Relaxed structures from a DFT study of the reaction Si-H + HBr → Si-Br + H2 of one molecule with one Si-H bond in hydrogenated amorphous silicon nitride (SiN:H) with 20% H (modelled as Si44N62H26)

They can include metastable forms, forms that only their symmetry keeps from distorting, and reference structures, such as a clean host or a free molecule. Many lattices were held, and may come from another functional. Learned potentials proposed many of the starting structures, and made any amorphous part.

A cell of the film after the reaction, with the volatile product taken out (1 Br, 25 H, 62 N and 44 Si atoms), relaxed in r2SCAN+rVV10:
132
Lattice="11.0568 -0.1076 -0.2274 -0.1073 10.9765 0.3192 -0.229 0.3193 11.3428" pbc="T T T"
Si 2.997 9.089 0.394
H 2.895 6.741 0.534
N 1.77 1.229 0.571
N 5.489 1.525 0.813
N 4.324 10.054 0.832
N 3.526 7.483 0.852
Si 4.652 3.004 1.012
N 8.548 0.915 1.097
N 8.8 4.023 1.122
N 6.01 4.114 1.062
Si 0.665 10.861 1.244
H 1.203 4.457 1.258
N 0.69 3.597 1.462
N 1.749 9.536 1.518
Si 6.898 0.978 1.648
Si 1.856 2.367 1.837
H 10.084 8.806 1.847
Si 10.275 3.927 1.988
N 3.329 3.225 2.069
Si 7.374 3.736 2.126
N 10.698 8.039 2.108
N 10.905 0.145 2.179
H 6.528 6.456 2.326
N 6.525 10.352 2.401
H 5.029 5.233 2.454
H 7.28 9.691 2.523
Si 4.872 9.991 2.501
Si 9.492 1.064 2.567
Si 3.804 7.167 2.573
N 10.59 5.37 2.821
Si 1.234 8.591 2.833
N 6.993 2.157 2.901
N 4.224 5.566 2.996
N 9.867 2.699 3.141
Si 10.089 6.949 3.218
N 2.222 7.248 3.157
N 4.44 0.238 3.262
N 1.928 1.468 3.321
N 4.832 8.414 3.253
Si 3.367 4.182 3.531
N 7.783 4.615 3.555
Si 7.186 6.206 3.623
N 8.5 7.338 3.669
Si 0.891 0.19 3.795
N 8.733 0.403 3.999
Si 3.451 1.374 4.082
H 2.187 7.029 4.147
N 1.224 9.504 4.309
H 5.01 11.027 4.344
Si 9.047 3.626 4.381
N 1.866 4.499 4.411
Si 7.346 1.444 4.479
N 4.155 2.98 4.547
Si 0.374 5.348 4.553
N 0.167 7.035 4.913
Si 5.603 8.267 4.857
N 6.093 6.627 4.95
H 1.807 3.717 5.071
N 10.212 4.483 5.317
Si 8.492 8.01 5.27
N 0.304 0.453 5.428
N 8.107 2.652 5.412
N 7.102 9.039 5.4
N 9.864 9.002 5.528
N 3.13 0.608 5.591
N 6.133 0.625 5.585
Si 0.462 8.588 5.646
Si 9.623 10.713 5.59
H 3.576 8.905 5.836
Si 4.601 3.703 6.087
N 4.567 8.83 6.077
H 3.644 4.808 6.188
N 8.358 6.576 6.255
N 6.16 4.381 6.44
Si 6.688 6.07 6.522
Si 4.561 0.868 6.552
Si 9.556 5.406 6.63
Si 7.02 10.288 6.586
Si 1.602 10.936 6.716
Si 7.454 3.331 6.84
N 8.616 10.913 6.965
N 1.413 9.128 7.095
N 4.406 2.438 7.27
N 8.525 4.428 7.587
H 0.707 5.593 7.643
N -0.182 6.068 7.769
Si 4.761 9.153 7.776
N 1.705 0.653 7.942
N 7.3 1.981 7.878
H 3.893 5.482 7.886
Si 8.725 0.994 7.967
Br 10.545 2.277 8.009
N 6.176 6.792 8.062
N 6.448 9.688 8.082
N 4.094 10.688 8.099
H 0.81 0.637 8.418
H 9.02 3.983 8.352
N 3.681 8.004 8.532
H 9.168 8.318 8.609
Si 4.535 6.527 8.678
Si 1.992 8.526 8.755
Si 4.05 2.84 8.934
H 2.918 3.785 8.976
N 9.017 7.405 9.042
Si 10.475 6.492 9.121
Si 2.881 11.125 9.228
Si 7.353 7.118 9.417
Si 6.739 2.264 9.474
N 5.529 3.482 9.61
N 0.866 7.521 9.671
Si 6.96 10.206 9.704
N 8.517 11.161 9.811
N 3.611 1.411 9.859
N 6.208 0.609 10.044
N 2.342 9.724 10.068
N 10.094 5.182 10.215
N 8.118 2.893 10.276
N 7.329 5.631 10.338
N 4.603 6.015 10.307
N 6.849 8.585 10.343
H -0.178 4.668 10.645
H 0.83 7.926 10.608
Si 5.811 4.885 10.684
Si 8.886 1.429 10.826
Si 8.577 4.531 10.767
H 10.308 1.757 10.901
Si 4.764 0.747 10.968
H 1.609 1.897 10.961
H 4.39 6.744 11.002
H 3.698 3.615 11.116
H 10.583 10.62 11.292
H 6.91 8.443 11.352

A cell of the film after the reaction, with the volatile product taken out (1 Br, 25 H, 62 N and 44 Si atoms), relaxed in r2SCAN+rVV10:
132
Lattice="11.0568 -0.1076 -0.2274 -0.1073 10.9765 0.3192 -0.229 0.3193 11.3428" pbc="T T T"
Si 2.996 9.081 0.389
H 2.897 6.736 0.535
N 1.772 1.225 0.583
N 5.489 1.523 0.811
N 3.53 7.479 0.849
N 4.317 10.054 0.832
Si 4.652 3.002 1.015
N 8.548 0.915 1.094
N 8.796 4.026 1.122
N 6.008 4.113 1.062
H 1.191 4.439 1.214
Si 0.669 10.86 1.233
N 0.682 3.592 1.472
N 1.74 9.522 1.502
Si 6.899 0.977 1.647
Si 1.852 2.366 1.84
H 10.075 8.814 1.851
Si 10.271 3.932 1.989
N 3.327 3.224 2.069
Si 7.371 3.737 2.125
N 10.688 8.046 2.111
N 10.915 0.164 2.168
H 6.522 6.457 2.327
N 6.52 10.351 2.396
H 5.024 5.234 2.455
H 7.274 9.694 2.546
Si 4.866 9.993 2.501
Si 9.494 1.069 2.562
Si 3.801 7.168 2.572
N 10.584 5.375 2.821
Si 1.228 8.592 2.828
N 6.991 2.157 2.899
N 4.219 5.566 2.997
N 9.862 2.703 3.141
Si 10.083 6.953 3.219
N 2.217 7.251 3.153
N 4.43 0.241 3.26
N 1.918 1.491 3.341
N 4.827 8.417 3.254
Si 3.362 4.183 3.531
N 7.777 4.616 3.555
Si 7.18 6.207 3.624
N 8.494 7.338 3.671
Si 0.891 0.2 3.794
N 8.733 0.403 3.993
Si 3.446 1.38 4.085
H 2.181 7.031 4.143
N 1.219 9.511 4.302
H 4.998 11.028 4.343
Si 9.043 3.629 4.381
N 1.863 4.503 4.414
Si 7.345 1.444 4.476
N 4.154 2.984 4.549
Si 0.371 5.352 4.552
N 0.164 7.04 4.912
Si 5.598 8.268 4.857
N 6.088 6.628 4.951
H 1.799 3.717 5.069
N 10.209 4.486 5.315
Si 8.489 8.011 5.271
N 0.3 0.453 5.429
N 8.103 2.653 5.41
N 7.098 9.041 5.397
N 9.861 9.003 5.526
N 3.13 0.608 5.592
N 6.13 0.626 5.582
Si 0.459 8.594 5.641
Si 9.62 10.714 5.587
H 3.573 8.912 5.835
Si 4.599 3.704 6.089
N 4.563 8.833 6.076
H 3.64 4.808 6.192
N 8.354 6.578 6.257
N 6.158 4.383 6.44
Si 6.683 6.072 6.522
Si 4.56 0.869 6.551
Si 9.553 5.408 6.63
Si 7.016 10.289 6.584
Si 1.599 10.939 6.715
Si 7.452 3.332 6.839
N 8.611 10.914 6.961
N 1.41 9.132 7.093
N 4.403 2.438 7.272
N 8.524 4.427 7.586
H 0.702 5.588 7.643
N -0.185 6.069 7.769
Si 4.759 9.152 7.775
N 1.708 0.661 7.939
N 7.296 1.982 7.875
H 3.889 5.482 7.887
Si 8.722 0.994 7.963
Br 10.539 2.276 8.004
N 6.173 6.793 8.062
N 6.445 9.687 8.079
N 4.096 10.69 8.1
H 9.023 3.978 8.345
H 0.814 0.669 8.417
N 3.678 8.004 8.531
H 9.171 8.327 8.637
Si 4.532 6.526 8.679
Si 1.988 8.526 8.752
Si 4.046 2.841 8.934
H 2.913 3.783 8.98
N 9.016 7.404 9.049
Si 10.473 6.49 9.122
Si 2.879 11.123 9.223
Si 7.351 7.117 9.417
Si 6.738 2.263 9.472
N 5.525 3.479 9.612
N 0.862 7.523 9.67
Si 6.958 10.205 9.7
N 8.512 11.16 9.807
N 3.598 1.41 9.868
N 6.201 0.608 10.036
N 2.341 9.723 10.064
N 10.093 5.176 10.213
N 8.116 2.891 10.276
N 7.326 5.63 10.337
N 4.6 6.013 10.307
N 6.846 8.586 10.341
H -0.185 4.646 10.617
H 0.822 7.935 10.605
Si 5.809 4.884 10.683
Si 8.891 1.429 10.823
Si 8.575 4.529 10.766
H 10.313 1.755 10.893
Si 4.766 0.743 10.968
H 1.946 1.734 11.009
H 4.388 6.742 11.003
H 3.695 3.607 11.118
H 10.576 10.615 11.292
H 6.916 8.446 11.351

A cell of the film after the gas was taken out (26 H, 62 N and 44 Si atoms), relaxed in r2SCAN+rVV10:
132
Lattice="11.0568 -0.1076 -0.2274 -0.1073 10.9765 0.3192 -0.229 0.3193 11.3428" pbc="T T T"
Si 2.993 9.109 0.353
N 1.77 1.234 0.548
H 2.9 6.756 0.481
N 5.514 1.521 0.763
N 3.53 7.5 0.799
N 4.323 10.067 0.792
N 8.59 0.902 1.034
Si 4.69 3.004 0.974
N 6.05 4.112 1.016
N 8.84 4.011 1.06
Si 0.675 10.86 1.224
H 1.254 4.495 1.278
N 0.738 3.625 1.424
N 1.759 9.539 1.495
Si 6.932 0.969 1.582
Si 1.883 2.378 1.805
Si 10.307 3.93 1.941
H 10.092 8.823 1.865
N 3.373 3.208 2.043
Si 7.417 3.726 2.073
N 10.708 8.051 2.103
N 10.925 0.138 2.156
H 6.563 6.448 2.3
N 6.54 10.347 2.334
H 5.051 5.247 2.369
Si 9.51 1.055 2.521
Si 3.821 7.178 2.52
H 7.289 9.694 2.525
Si 4.885 9.996 2.459
N 7.031 2.145 2.841
N 10.626 5.372 2.784
Si 1.249 8.6 2.816
N 4.251 5.573 2.923
N 9.899 2.688 3.085
N 2.246 7.26 3.125
N 4.441 0.232 3.229
Si 10.115 6.945 3.205
N 4.855 8.414 3.215
N 1.935 1.49 3.294
Si 3.421 4.186 3.493
N 7.823 4.595 3.512
Si 7.212 6.181 3.597
N 8.526 7.307 3.673
Si 0.905 0.204 3.775
N 8.736 0.376 3.941
Si 3.467 1.39 4.039
H 2.227 7.042 4.117
Si 9.094 3.605 4.337
N 1.244 9.516 4.293
H 5.006 11.018 4.316
Si 7.36 1.427 4.426
N 1.926 4.511 4.377
N 4.216 2.988 4.51
Si 0.427 5.349 4.509
Si 5.608 8.245 4.831
N 6.109 6.599 4.925
N 0.209 7.033 4.891
H 1.865 3.731 5.041
N 10.279 4.455 5.265
Si 8.512 7.969 5.276
N 0.28 0.468 5.396
N 8.155 2.618 5.358
N 7.109 8.997 5.391
N 6.128 0.616 5.534
N 9.879 8.978 5.499
Si 9.61 10.686 5.546
N 3.108 0.648 5.553
Si 0.484 8.599 5.628
H 3.578 8.956 5.751
Si 4.691 3.707 6.05
N 4.554 8.836 6.035
H 3.782 4.855 6.117
N 8.395 6.507 6.254
N 6.265 4.354 6.444
Si 4.541 0.887 6.512
Si 6.712 6.054 6.492
Si 9.635 5.357 6.598
Si 6.999 10.273 6.551
Si 1.57 11.006 6.71
Si 7.555 3.28 6.815
N 8.598 10.857 6.917
N 1.405 9.19 7.096
N 4.432 2.456 7.233
N 8.737 4.263 7.558
H 0.785 5.639 7.606
N -0.121 6.085 7.722
Si 4.706 9.193 7.738
N 7.333 1.933 7.828
H 3.898 5.521 7.841
N 1.629 0.821 7.911
Si 8.775 0.943 7.919
H 10.032 1.73 7.882
N 6.199 6.787 8.021
N 6.383 9.713 8.046
N 3.99 10.714 8.05
H 9.318 3.74 8.207
H 0.723 1.063 8.302
N 3.678 8.027 8.522
Si 4.553 6.551 8.644
H 9.209 8.327 8.624
Si 1.986 8.558 8.736
Si 2.9 0.222 8.879
Si 4.077 2.861 8.896
H 2.964 3.825 8.941
N 9.047 7.393 9.008
Si 10.508 6.483 9.079
Si 6.769 2.246 9.413
Si 7.381 7.106 9.372
N 5.566 3.473 9.568
N 0.88 7.531 9.65
Si 6.953 10.195 9.659
N 3.605 1.442 9.827
N 8.52 11.111 9.772
N 6.205 0.604 9.989
N 2.302 9.774 10.034
N 8.163 2.864 10.205
N 10.141 5.162 10.162
N 7.369 5.608 10.274
N 4.644 6.019 10.265
N 6.869 8.57 10.292
Si 5.848 4.878 10.634
H 0.813 7.952 10.58
H 10.343 1.731 10.739
Si 8.62 4.504 10.694
H -0.117 4.7 10.672
Si 8.916 1.391 10.752
Si 4.767 0.752 10.917
H 1.657 1.886 10.939
H 4.416 6.734 10.969
H 3.731 3.635 11.084
H 6.993 8.438 11.298
H 10.581 10.613 11.287

A cell of the film with the gas or its products, at a minimum along the reaction's path (1 Br, 27 H, 62 N and 44 Si atoms), relaxed in r2SCAN+rVV10:
134
Lattice="11.3956 -0.1484 0.1518 -0.1483 11.091 -0.0746 0.1514 -0.0749 10.7624" pbc="T T T"
N 1.532 4.777 0.138
N 7.66 5.642 0.181
Si 3.969 7.091 0.206
N 1.582 10.488 0.326
Si 8.623 2.422 0.354
N 6.016 10.249 0.418
N 9.837 1.221 0.549
N 5.62 3.962 0.459
H 2.582 10.492 0.524
H 3.954 5.705 0.6
Si 11.029 2.418 0.751
N 9.754 3.657 0.891
Si 6.69 6.915 0.905
N 7.221 1.715 1.055
N 0.658 7.423 1.054
Si 7.54 9.755 1.073
Si 0.697 9.263 1.222
H 3.644 8.108 1.292
N 10.535 9.883 1.31
Si 8.796 4.997 1.433
N 3.278 3.05 1.478
Si 1.694 3.916 1.633
N 7.61 8.155 1.652
N 0.733 2.426 1.875
Si 5.98 4.467 2.146
N 5.817 6.201 2.245
N 9.579 6.303 2.223
H 3.269 7.305 2.196
N 8.055 10.776 2.413
N 0.414 4.782 2.525
Si 11.298 6.277 2.479
N 7.689 4.271 2.572
H 5.034 0.109 2.718
Si 7.189 1.149 2.711
N 1.284 9.247 2.832
Si 9.755 10.378 2.786
N 5.391 1.049 2.905
Si 4.095 2.262 2.876
Br 2.914 6.094 2.977
Si 8.659 7.618 2.964
H 1.664 10.153 3.093
Si 0.944 1.594 3.308
N 5.027 3.688 3.424
N 9.758 8.827 3.544
N 2.702 1.448 3.585
N 11.214 0.148 3.7
H 5.133 8.301 3.701
Si 5.822 6.992 3.837
N 0.105 7.052 3.899
Si 0.002 8.717 3.891
N 7.888 2.036 4.068
Si 0.026 4.167 4.092
Si 8.164 3.801 4.175
N 7.508 7.225 4.196
H 2.928 1.02 4.486
N 0.363 2.569 4.592
N 9.77 4.365 4.811
Si 5.296 4.366 5.015
N 1.302 4.906 5.01
N 4.947 6.112 5.13
H 7.846 6.851 5.081
N 6.991 4.394 5.303
Si 0.945 6.519 5.27
Si 10.846 10.907 5.322
N 9.293 0.045 5.42
N 0.219 9.473 5.417
H 6.874 10.196 5.546
Si 8.01 1.212 5.603
N 2.299 7.502 5.591
H 1.756 4.429 5.784
H 8.786 10.407 5.963
N 6.886 -0.015 6.12
H 2.68 10.145 6.055
Si 1.728 9.033 6.227
Si 0.53 2.433 6.288
H 4.97 2.464 6.323
N 4.611 3.425 6.317
Si 3.771 6.775 6.257
Si 10.127 4.918 6.487
N 0.194 0.766 6.65
H 1.935 2.638 6.739
N 11.148 6.362 6.692
H 4.289 0.043 6.925
N 7.801 2.441 6.885
Si 7.335 4.129 6.977
H 9.68 9.112 7.072
N 10.968 3.536 7.161
N 8.674 5.152 7.336
N 4.152 8.083 7.324
N 3.475 5.478 7.386
H 5.134 8.29 7.529
N 4.846 0.423 7.691
N 9.28 9.834 7.674
Si 6.269 10.898 7.683
Si 4.473 4.172 7.901
H 8.522 5.994 7.885
N 1.486 8.536 7.888
H 2.363 1.162 7.97
H 11.424 3.862 8.018
Si 0.106 7.419 7.985
Si 10.553 0.043 8.104
H 10.234 2.261 8.243
H 3.038 5.901 8.209
H 1.475 4.215 8.35
N 6.19 4.43 8.349
N 6.549 9.326 8.443
N 9.706 1.417 8.51
Si 8.129 1.944 8.494
H 10.357 8.068 8.496
Si 3.051 8.412 8.646
N 2.482 0.492 8.724
Si 8.24 9.114 8.843
H 8.385 7.641 8.888
N 7.078 0.757 9.047
Si 4.058 0.229 9.186
N 0.286 6.291 9.239
N 3.663 3.47 9.311
N 11.182 10.602 9.448
N 3.997 9.612 9.544
Si 1.938 3.596 9.575
N 8.112 3.128 9.71
H 10.799 5.697 9.65
N 2.834 7.155 9.835
Si 1.323 0.457 9.925
Si 5.608 9.121 9.914
Si 6.94 4.341 9.985
N 0.974 2.216 10.06
N 4.783 1.228 10.441
N 8.628 9.814 10.363
Si 1.399 6.393 10.503
N 5.712 7.495 10.493
Si 6.421 0.737 10.68
Si 10.069 10.607 10.728
Si 4.405 2.906 10.796

A cell of the film with the gas or its products, at a minimum along the reaction's path (1 Br, 27 H, 62 N and 44 Si atoms), relaxed in r2SCAN+rVV10:
134
Lattice="11.3956 -0.1484 0.1518 -0.1483 11.091 -0.0746 0.1514 -0.0749 10.7624" pbc="T T T"
Si 4.253 2.932 0.037
N 1.518 4.762 0.112
N 7.634 5.623 0.192
Si 3.918 6.759 0.213
N 1.525 10.48 0.315
Si 8.606 2.407 0.371
N 9.82 1.213 0.54
N 5.648 3.867 0.48
N 6 10.223 0.459
H 2.51 10.505 0.57
Si 11.014 2.404 0.733
N 9.756 3.65 0.882
Si 6.667 6.879 0.964
N 0.497 7.439 0.98
N 7.218 1.673 1.072
Si 7.523 9.723 1.11
Si 0.625 9.254 1.196
N 10.478 9.883 1.325
Si 8.784 4.968 1.443
N 3.268 3.051 1.477
Si 1.686 3.878 1.594
N 7.598 8.123 1.691
H 4.114 9.818 1.825
N 0.702 2.422 1.874
Si 5.998 4.391 2.16
N 5.886 6.108 2.296
N 9.56 6.25 2.269
Br 3.114 6.837 2.304
H 3.593 9.603 2.318
Si 11.29 6.274 2.45
N 8.03 10.746 2.447
N 0.532 4.824 2.517
N 7.708 4.179 2.569
Si 7.178 1.122 2.734
H 5.025 0.091 2.8
N 1.216 9.273 2.8
Si 9.725 10.353 2.814
N 5.386 1.037 2.932
Si 4.079 2.234 2.879
Si 8.649 7.578 3.002
H 1.595 10.184 3.035
Si 0.927 1.57 3.299
N 5.005 3.656 3.423
N 2.687 1.391 3.547
N 9.75 8.791 3.564
N 11.174 0.151 3.718
H 5.215 8.278 3.728
Si 5.833 6.944 3.857
N 0.177 7.042 3.853
Si 0.001 8.702 3.886
N 7.886 1.991 4.099
Si 0.104 4.165 4.074
Si 8.185 3.753 4.18
N 7.519 7.175 4.245
H 2.916 0.925 4.43
N 0.406 2.565 4.587
N 9.812 4.338 4.779
N 1.423 4.898 4.943
Si 5.285 4.328 5.008
N 4.891 6.062 5.088
H 7.866 6.743 5.098
Si 1.003 6.493 5.22
N 6.993 4.365 5.296
Si 10.831 10.871 5.331
N 9.272 -0.019 5.433
N 0.231 9.446 5.417
N 2.338 7.495 5.547
Si 7.99 1.158 5.63
H 6.85 10.14 5.581
H 1.82 4.43 5.756
H 8.754 10.327 5.945
H 2.689 10.127 6.077
N 6.872 -0.073 6.162
Si 1.744 9.006 6.225
Si 0.545 2.401 6.281
H 4.985 2.431 6.33
N 4.62 3.39 6.322
Si 3.771 6.741 6.256
Si 10.146 4.888 6.452
N 0.171 0.742 6.649
N 11.19 6.314 6.633
H 1.948 2.583 6.747
H 4.285 0.014 6.944
N 7.776 2.404 6.897
Si 7.336 4.1 6.975
N 10.993 3.517 7.135
H 9.612 9.082 7.094
N 8.691 5.12 7.307
N 3.47 5.44 7.387
N 4.152 8.026 7.363
H 5.133 8.233 7.576
N 4.835 0.382 7.72
N 9.229 9.804 7.707
Si 6.249 10.837 7.727
Si 4.474 4.135 7.903
H 8.553 5.949 7.88
Si 0.11 7.371 7.933
N 1.497 8.474 7.878
H 2.36 1.144 7.969
H 11.434 3.843 8
Si 10.517 0.016 8.101
H 10.21 2.243 8.199
H 3.02 5.858 8.204
H 1.492 4.177 8.32
N 6.191 4.409 8.356
H 10.344 8.015 8.4
N 9.691 1.403 8.494
Si 8.109 1.911 8.508
N 6.502 9.265 8.523
N 2.459 0.465 8.718
Si 3.046 8.363 8.683
H 8.38 7.606 8.933
Si 8.204 9.076 8.888
N 7.072 0.715 9.072
Si 4.028 0.191 9.203
N 0.267 6.24 9.189
N 3.664 3.414 9.305
N 11.144 10.577 9.448
Si 1.936 3.57 9.556
H 10.774 5.651 9.592
N 3.952 9.587 9.577
N 8.106 3.1 9.718
Si 1.291 0.436 9.909
N 2.796 7.148 9.914
Si 6.933 4.306 9.999
Si 5.535 9.08 10.002
N 0.962 2.2 10.052
N 8.597 9.79 10.393
N 4.764 1.18 10.463
Si 1.329 6.386 10.492
Si 6.411 0.699 10.703
N 5.574 7.493 10.69
Si 10.033 10.596 10.735
H 4.294 5.285 10.774

A cell of the film after the reaction, with the volatile product taken out (1 Br, 25 H, 62 N and 44 Si atoms), relaxed in r2SCAN+rVV10:
132
Lattice="11.3956 -0.1484 0.1518 -0.1483 11.091 -0.0746 0.1514 -0.0749 10.7624" pbc="T T T"
N 1.514 4.725 0.115
N 7.635 5.606 0.192
N 1.543 10.477 0.347
Si 8.593 2.385 0.356
N 5.58 3.951 0.445
Si 3.903 7.089 0.385
N 6.015 10.191 0.406
N 9.804 1.177 0.534
H 2.541 10.481 0.554
Si 10.999 2.37 0.725
N 9.744 3.619 0.878
Si 6.649 6.855 0.94
H 3.703 5.779 0.983
N 7.193 1.674 1.056
N 0.694 7.397 1.071
Si 7.521 9.684 1.085
Si 0.667 9.246 1.246
N 10.491 9.833 1.317
Si 8.792 4.958 1.422
N 3.257 3.006 1.459
Si 1.683 3.826 1.582
N 7.584 8.086 1.685
N 0.677 2.399 1.873
Br 3.657 8.554 2.031
Si 5.956 4.417 2.146
N 9.618 6.242 2.204
N 5.773 6.142 2.287
Si -0.049 6.398 2.316
N 8.026 10.724 2.412
N 0.616 4.816 2.546
N 7.68 4.221 2.555
H 5.02 0.038 2.696
Si 7.165 1.093 2.708
Si 9.719 10.324 2.796
N 5.369 0.98 2.895
Si 4.07 2.185 2.854
N 1.095 9.289 2.888
Si 8.66 7.529 2.972
H 1.586 10.127 3.166
Si 0.91 1.543 3.296
N 4.991 3.618 3.399
N 2.675 1.345 3.523
N 9.696 8.773 3.573
N 11.12 0.165 3.721
Si 5.861 6.907 3.891
N 0.121 7.004 3.894
H 5.351 8.282 3.961
N 7.868 1.982 4.065
Si 0.129 4.15 4.09
Si 11.313 8.515 4.095
Si 8.17 3.748 4.156
N 7.57 7.027 4.205
H 2.906 0.891 4.411
N 0.438 2.551 4.592
N 9.815 4.317 4.764
Si 5.264 4.285 4.991
N 1.422 4.886 4.987
N 4.866 6.015 5.065
H 7.94 6.606 5.053
Si 0.992 6.479 5.246
N 6.972 4.333 5.28
Si 10.802 10.871 5.334
N 9.252 -0.01 5.452
N 2.321 7.492 5.537
N 0.171 9.427 5.458
H 6.838 10.145 5.539
Si 7.973 1.159 5.605
H 1.811 4.429 5.81
H 8.746 10.364 6.009
N 6.847 -0.071 6.122
H 2.647 10.127 6.059
Si 3.757 6.721 6.227
Si 1.717 8.995 6.225
Si 0.554 2.388 6.286
H 4.957 2.397 6.335
N 4.599 3.358 6.311
Si 10.14 4.87 6.448
N 0.174 0.733 6.647
N 11.189 6.292 6.671
H 1.945 2.577 6.78
H 4.284 -0.001 6.928
N 7.774 2.393 6.882
Si 7.322 4.082 6.957
N 10.979 3.495 7.13
H 9.663 9.084 7.084
N 8.677 5.103 7.288
N 4.163 8.005 7.322
N 3.453 5.427 7.366
H 5.147 8.202 7.527
N 4.835 0.372 7.701
N 9.255 9.797 7.692
Si 6.253 10.829 7.692
H 8.528 5.953 7.827
Si 4.461 4.127 7.883
N 1.51 8.454 7.881
H 2.352 1.108 7.973
H 11.408 3.819 8.002
Si 0.117 7.363 7.963
Si 10.528 0.015 8.107
H 10.202 2.238 8.173
H 3.041 5.854 8.199
H 1.457 4.181 8.329
N 6.18 4.399 8.331
H 10.36 8.019 8.424
N 9.693 1.401 8.497
Si 8.106 1.901 8.494
N 6.529 9.251 8.46
N 2.465 0.44 8.73
Si 3.072 8.334 8.655
H 8.389 7.581 8.876
Si 8.224 9.053 8.851
N 7.078 0.694 9.047
Si 4.041 0.17 9.189
N 0.285 6.272 9.25
N 3.647 3.422 9.291
N 11.155 10.562 9.449
Si 1.921 3.553 9.548
N 3.985 9.558 9.537
H 10.813 5.645 9.649
N 8.076 3.087 9.712
Si 1.299 0.414 9.923
N 2.859 7.117 9.904
Si 5.58 9.043 9.932
N 0.957 2.177 10.05
Si 6.915 4.314 9.978
N 4.773 1.18 10.438
N 8.613 9.735 10.375
Si 1.404 6.358 10.511
N 5.639 7.408 10.549
Si 6.411 0.676 10.676
Si 10.038 10.555 10.73
Si 4.391 2.861 10.775

A cell of the film with the gas or its products, at a minimum along the reaction's path (1 Br, 27 H, 62 N and 44 Si atoms), relaxed in r2SCAN+rVV10:
134
Lattice="11.0568 -0.1076 -0.2274 -0.1073 10.9765 0.3192 -0.229 0.3193 11.3428" pbc="T T T"
Si 3.05 9.099 0.36
H 2.959 6.748 0.489
N 1.839 1.228 0.559
N 5.557 1.523 0.766
N 3.591 7.493 0.8
N 4.369 10.075 0.794
N 8.634 0.909 1.026
Si 4.731 3.005 0.975
N 8.87 4.022 1.038
N 6.083 4.121 1.015
H 1.272 4.456 1.176
Si 0.739 10.863 1.213
N 0.761 3.606 1.418
N 1.81 9.53 1.489
Si 6.979 0.975 1.58
Si 1.922 2.378 1.808
H 10.132 8.855 1.818
Si 10.339 3.944 1.917
N 3.411 3.213 2.038
N 10.982 0.175 2.138
Si 7.451 3.737 2.057
N 10.735 8.084 2.088
H 6.578 6.475 2.286
N 6.574 10.359 2.346
H 5.085 5.25 2.362
Si 9.556 1.077 2.511
Si 3.863 7.183 2.523
Si 4.916 10.016 2.468
H 7.317 9.707 2.563
N 10.65 5.404 2.726
N 7.073 2.155 2.833
Si 1.283 8.605 2.811
N 4.29 5.578 2.922
N 9.927 2.716 3.075
N 2.284 7.267 3.116
N 4.462 0.243 3.246
Si 10.129 6.969 3.17
N 4.883 8.431 3.215
N 1.965 1.522 3.323
Si 3.451 4.196 3.485
N 7.832 4.613 3.492
Si 7.224 6.199 3.582
N 8.542 7.321 3.657
Si 0.943 0.22 3.772
N 8.782 0.393 3.932
Si 3.493 1.401 4.066
H 2.261 7.04 4.106
Si 9.106 3.637 4.315
N 1.942 4.53 4.33
N 1.277 9.53 4.283
H 5.038 11.034 4.325
Si 7.402 1.442 4.419
N 4.239 2.999 4.522
Si 0.445 5.376 4.452
N 0.24 7.054 4.842
Si 5.631 8.262 4.825
H 1.836 3.717 4.948
N 6.117 6.613 4.913
N 10.264 4.538 5.208
N 8.189 2.64 5.346
Si 8.529 7.989 5.257
N 0.321 0.459 5.399
N 7.133 9.02 5.371
N 6.167 0.632 5.536
N 9.905 8.984 5.482
Si 9.648 10.692 5.535
N 3.139 0.66 5.589
Si 0.507 8.596 5.606
H 3.604 8.943 5.775
N 4.587 8.844 6.039
Si 4.73 3.713 6.056
H 3.832 4.872 6.111
N 8.385 6.543 6.243
N 6.303 4.367 6.447
Si 4.591 0.897 6.529
Si 6.72 6.074 6.482
Si 7.038 10.284 6.543
Si 9.639 5.416 6.56
Si 1.606 10.956 6.704
Si 7.605 3.3 6.811
N 8.638 10.864 6.906
H 1.905 4.618 7.121
N 1.449 9.148 7.068
N 4.491 2.466 7.255
Br 1.306 3.345 7.402
N 8.795 4.29 7.535
H 0.773 5.958 7.512
N -0.174 6.277 7.66
Si 4.761 9.187 7.741
N 7.391 1.946 7.821
H 3.903 5.529 7.845
Si 8.823 0.945 7.91
H 10.088 1.712 7.88
N 1.607 0.657 7.955
N 6.211 6.795 8.018
N 6.44 9.71 8.04
H 9.415 3.758 8.143
N 4.062 10.716 8.065
H 0.699 0.612 8.414
N 3.714 8.029 8.518
Si 4.575 6.552 8.647
H 9.181 8.368 8.59
Si 2.025 8.553 8.732
Si 4.172 2.875 8.927
N 9.039 7.455 9.028
H 3.19 3.931 9.101
Si 10.501 6.551 9.058
Si 2.854 11.168 9.203
Si 6.854 2.245 9.415
Si 7.385 7.126 9.381
N 5.662 3.462 9.592
N 0.914 7.532 9.636
Si 6.992 10.2 9.659
N 3.639 1.442 9.825
N 8.564 11.11 9.765
N 6.255 0.615 9.984
N 2.365 9.753 10.046
N 10.173 5.202 10.12
N 8.258 2.865 10.184
N 7.407 5.621 10.269
N 4.681 6.011 10.263
N 6.849 8.583 10.301
H -0.076 4.714 10.534
Si 5.896 4.88 10.636
H 0.913 7.877 10.597
Si 8.987 1.39 10.749
H 10.419 1.705 10.749
Si 8.669 4.518 10.671
Si 4.819 0.755 10.916
H 2.034 1.736 10.993
H 4.452 6.721 10.973
H 3.779 3.622 11.08
H 6.92 8.449 11.311
H 10.642 10.597 11.285
